Relaxed point defects in Mo3Si4 (I4/mmm)

Each is one defect in a periodic cell, named by the atoms that it adds and removes. Nearby atoms may have rearranged, and its site needn't be the most stable one. Unless it was free, the lattice is the bulk crystal's, which may come from another functional.

One interstitial O atom (Mo30OSi40), relaxed in r2SCAN with the lattice free:
71
Lattice="-9.6025 3.2022 0.0115 1.5894 4.8041 9.4544 6.3796 19.2148 18.9059" pbc="T T T"
Si -1.623 1.65 1.307
Si -3.251 3.249 2.658
Mo -4.811 4.817 3.906
Mo -1.618 4.809 3.893
Mo -7.938 4.854 3.9
Mo -0.015 3.225 5.571
Mo -6.409 6.417 5.587
Mo -3.21 6.398 5.578
Si -1.624 4.797 6.815
Si 1.587 4.804 6.792
Si -4.811 7.999 6.802
Si -1.609 7.997 6.8
Si -3.209 6.401 8.168
Si -0.013 6.396 8.172
Si -6.418 9.6 8.156
Si -3.218 9.606 8.154
Mo 1.59 8.015 9.443
Mo -4.804 11.217 9.447
Mo -4.815 8.008 9.464
Mo -1.622 8.007 9.461
Mo -1.615 11.205 9.454
Si -0.015 9.605 10.746
Si -6.367 9.709 10.732
Si -3.216 9.619 10.75
Si -6.409 12.81 10.756
Si -3.211 12.8 10.752
Si 1.598 8.01 12.114
Si -4.79 11.234 12.121
Si -1.62 11.202 12.12
Si 1.547 11.156 12.104
Si -4.79 14.401 12.124
Mo 3.122 12.627 13.371
Mo -6.413 12.797 13.35
Mo -3.209 12.802 13.354
Mo -0.035 12.785 13.356
Mo -3.148 15.96 13.353
Mo 1.558 11.179 15.043
Mo -4.826 14.388 15.03
Mo -1.611 14.396 15.03
Mo 1.549 14.406 15.032
Mo 4.767 14.414 15.031
Si 3.163 12.807 16.232
Si -3.236 16.017 16.232
Si -0.017 16.013 16.246
Si 3.166 16.013 16.234
Si -3.235 19.21 16.238
Si 1.567 14.41 17.605
Si 4.772 14.409 17.598
Si -1.618 17.614 17.601
Si 1.582 17.612 17.615
Si 4.781 17.616 17.617
Mo 3.174 16.008 18.905
Mo -3.216 19.201 18.908
Mo -0.016 19.204 18.906
Mo 3.177 19.21 18.938
Mo -3.22 22.415 18.958
Si 1.568 17.597 20.208
Si 4.761 17.559 20.211
Si -1.578 20.713 20.188
Si 1.572 20.821 20.211
Si -2.8 22.417 21.399
Si -0.001 19.187 21.577
Si 3.075 19.205 21.596
Si 0.005 22.423 21.581
O 5.556 19.214 22.506
Mo 1.559 20.827 22.811
Mo 4.706 20.992 22.83
Mo -0.028 22.42 24.472
Mo 3.148 22.44 24.498
Si 1.562 24.029 25.711
Si -0.04 25.623 27.069
